Relaxed structures from a DFT study of interstitial Zr in ZrO2 (P21/c)

They can include metastable forms, forms that only their symmetry keeps from distorting, and reference structures, such as a clean host or a free molecule. Many lattices were held, and may come from another functional. Learned potentials proposed many of the starting structures, and made any amorphous part.

A supercell with the defect (96 O and 49 Zr atoms), relaxed in r2SCAN:
145
Lattice="-4.2917 -10.4497 -5.2508 4.2917 -10.4497 5.2508 -11.1685 5.2249 5.2802" pbc="T T T"
Zr -3.391 -10.23 -3.728
O -4.986 -9.124 -2.745
O -4.38 -6.606 -2.567
O -4.477 -11.803 -2.51
O -2.615 -14.775 -1.826
O -7.802 -9.69 -1.809
O -2.68 -9.577 -1.804
O -2.612 -4.343 -1.831
Zr -5.919 -5.42 -1.579
Zr -6.043 -10.69 -1.519
Zr -3.829 -13.288 -1.105
Zr -8.98 -8.212 -1.065
Zr -3.841 -8.048 -1.103
O -7.129 -7.14 -0.957
O -2.101 -17.4 -0.793
O -7.238 -12.21 -0.799
O -2.13 -12.167 -0.764
O -2.083 -6.964 -0.802
O -12.443 -6.955 -0.746
Zr -8.458 -5.428 -0.456
O -0.228 -19.621 -0.122
O -5.387 -14.412 -0.112
O -0.234 -14.405 -0.116
O -10.591 -9.275 -0.067
O -5.39 -9.199 -0.106
O -0.24 -3.966 -0.122
O -5.311 -3.915 -0.119
O -0.253 -9.19 -0.043
O -10.413 -4.038 -0.03
O -4.917 -11.735 0.128
O -4.85 -6.504 0.116
O -10.115 -6.625 0.239
O -3.038 -13.962 0.762
O -8.202 -8.772 0.813
O -3.049 -8.738 0.805
O -13.338 -3.518 0.819
O -8.148 -3.546 0.786
O -3.014 -3.51 0.805
Zr -1.331 -18.064 1.113
Zr -6.493 -12.846 1.122
Zr -1.342 -12.838 1.133
Zr -6.494 -7.604 1.064
Zr -1.361 -7.623 1.133
Zr -11.643 -2.381 1.139
Zr -6.484 -2.402 1.109
Zr -1.317 -2.402 1.104
Zr -11.69 -7.642 1.162
Zr 0.927 -15.458 1.496
Zr -4.227 -15.422 1.501
Zr -9.431 -10.259 1.548
Zr -4.261 -10.22 1.524
Zr -4.252 -4.994 1.511
Zr 0.898 -5.015 1.543
Zr -4.236 0.197 1.526
Zr 0.898 -10.231 1.555
O -7.8 -6.097 1.721
O -2.48 -16.511 1.795
O -7.713 -11.363 1.844
O -2.541 -6.119 1.84
Zr -9.606 -4.991 1.842
O -2.513 -0.902 1.807
O -2.547 -11.35 1.852
O -12.858 -6.112 1.887
O -7.707 -0.917 1.862
O -5.789 -14.301 2.529
O -0.596 -14.307 2.485
O -10.982 -9.115 2.548
O -5.838 -9.08 2.504
O -0.669 -9.094 2.545
O -5.834 -3.889 2.518
O -0.671 -3.892 2.517
O -5.826 1.368 2.521
O -5.375 -11.731 2.737
O -5.4 -6.547 2.722
O -11.133 -3.778 2.671
O -10.505 -11.798 2.767
O -0.203 -11.771 2.772
O -0.205 -6.562 2.783
O -10.478 -1.307 2.788
O -5.358 -1.349 2.757
O -10.604 -6.575 2.875
O -5.185 -16.904 2.958
O -3.334 -14.565 3.331
O -8.624 -14.757 3.43
O -8.656 -9.558 3.446
O -3.489 -9.527 3.415
O -3.495 -4.342 3.427
O -8.624 0.914 3.428
O 1.67 -9.567 3.46
O -8.645 -4.271 3.533
Zr -6.947 -10.642 3.737
Zr -1.762 -10.642 3.744
Zr -6.923 -5.42 3.731
Zr -1.783 -5.445 3.745
Zr -6.941 -0.257 3.75
Zr -6.961 -15.916 3.781
Zr -12.076 -10.67 3.766
Zr -12.152 -5.43 3.843
Zr -12.085 -0.219 3.764
Zr 0.508 -13.261 4.15
Zr -4.703 -8.049 4.131
Zr -9.828 -13.277 4.173
Zr -4.683 -13.14 4.164
Zr -9.848 -8.06 4.193
Zr 0.477 -8.054 4.173
Zr -4.678 -2.836 4.16
Zr -9.847 2.384 4.168
Zr -9.887 -2.779 4.252
O 2.226 -12.174 4.442
O -8.122 -6.926 4.441
O -8.102 -12.176 4.471
O -2.974 -12.079 4.511
O -2.978 -6.944 4.462
O -8.147 -1.697 4.517
O -6.258 -9.165 5.138
O -1.104 -9.173 5.152
O -6.259 -3.977 5.15
O -10.918 -11.717 5.375
O -5.786 -11.701 5.393
O -0.606 -11.713 5.377
O -5.771 -6.492 5.37
O -0.644 -6.502 5.428
O -10.946 -1.275 5.433
O -5.771 -1.324 5.393
O -10.918 3.959 5.392
O -10.949 -6.502 5.453
O -3.91 -8.742 6.033
O -9.049 -8.72 6.067
O 1.23 -8.717 6.085
O -9.087 -3.484 6.127
O -3.901 -3.537 6.056
O -9.094 1.697 6.075
Zr -7.342 -7.603 6.367
Zr -2.217 -7.646 6.354
Zr -7.355 -2.401 6.394
Zr -5.112 -10.223 6.802
Zr -5.099 -5.012 6.789
O -8.512 -11.324 7.085
O -8.538 -6.108 7.101
O -3.347 -6.139 7.12
O -8.55 -0.898 7.123
O -6.684 -9.091 7.772
O -6.667 -3.891 7.778
O -6.191 -6.562 8.007
Zr -7.765 -5.439 9.009
